Relaxed structures: Ge0.875Sn0.125/Si0.4375Ge0.5625 on Si0.25Ge0.75(001)

Each layer is strained to the substrate's lattice, and an alloy is one quasirandom cell.

A superlattice of the two layers (Ge70Si21Sn5), relaxed in r2SCAN:
96
Lattice="7.9139 0 0 0 7.9139 0 0 0 34.2167" pbc="T T T"
Ge 3.982 3.94 0.747
Ge 7.891 3.992 0.707
Ge 7.911 7.877 0.735
Ge 3.966 0.016 0.789
Ge 1.962 3.986 2.115
Ge 5.954 3.971 2.202
Ge 1.962 7.883 2.185
Ge 5.959 7.892 2.21
Ge 1.89 2.009 3.504
Ge 6.03 1.976 3.605
Ge 1.993 5.9 3.627
Ge 5.927 5.929 3.679
Ge 0.053 2.001 5.072
Sn 3.911 1.995 5.073
Ge 0.026 5.91 5.066
Ge 3.935 5.902 5.126
Ge 0.027 3.968 6.55
Ge 0.104 7.902 6.455
Ge 3.831 7.836 6.576
Ge 3.941 4.014 6.671
Sn 5.961 0.05 7.987
Ge 5.977 3.933 8.004
Ge 1.946 3.989 8.085
Ge 1.93 7.871 8.073
Ge 1.898 1.973 9.463
Ge 6.031 2.077 9.54
Ge 1.955 5.93 9.592
Sn 5.93 5.864 9.687
Ge 0.03 2.001 11.034
Sn 3.943 1.999 11.045
Ge 0.104 5.921 11.143
Ge 3.83 5.912 11.168
Ge 0.022 0.011 12.499
Ge 0.05 3.952 12.539
Ge 3.933 7.855 12.609
Ge 3.905 4.011 12.666
Ge 5.976 3.989 13.974
Ge 1.942 7.912 14.01
Ge 5.969 7.881 13.962
Ge 1.932 3.961 14.081
Ge 1.887 1.956 15.439
Ge 6.02 1.973 15.35
Ge 5.966 5.94 15.459
Ge 1.947 5.959 15.492
Ge 7.886 1.938 16.915
Sn 3.979 1.974 16.916
Ge 3.966 5.945 16.889
Ge 7.902 5.971 16.944
Ge 7.905 3.951 18.322
Si 7.878 0 18.351
Ge 3.962 4.056 18.415
Ge 3.992 7.817 18.432
Ge 1.949 3.993 19.789
Ge 5.964 3.998 19.801
Ge 1.931 7.878 19.758
Si 5.981 7.874 19.765
Ge 5.944 1.938 21.156
Ge 1.974 1.969 21.182
Si 1.924 5.946 21.177
Si 5.996 5.976 21.16
Si 3.967 1.965 22.531
Ge 3.965 5.95 22.476
Si 7.911 5.971 22.539
Si 7.908 1.945 22.555
Ge 3.957 0.017 23.926
Ge 3.989 3.941 23.897
Ge 7.885 3.964 23.879
Si 0.002 7.908 23.908
Ge 1.969 3.976 25.294
Si 5.948 3.975 25.29
Si 1.948 7.895 25.267
Si 5.968 7.894 25.264
Ge 5.975 1.969 26.639
Si 5.947 5.944 26.605
Si 1.97 5.974 26.633
Ge 1.942 1.938 26.669
Ge 3.966 1.963 28.04
Ge 3.966 5.954 27.977
Ge 7.907 5.97 28.012
Si 7.907 1.944 28.069
Si 7.886 0.014 29.43
Ge 0.003 3.94 29.403
Ge 3.958 3.974 29.415
Ge 3.99 7.899 29.458
Ge 1.976 3.979 30.841
Ge 5.942 3.979 30.834
Ge 1.946 7.892 30.819
Si 5.971 7.894 30.817
Ge 5.944 1.944 32.223
Si 1.954 5.942 32.215
Si 5.966 5.969 32.179
Ge 1.977 1.972 32.255
Si 7.903 5.943 33.527
Si 3.971 1.963 33.607
Si 7.907 1.971 33.616
Ge 3.974 5.952 33.55
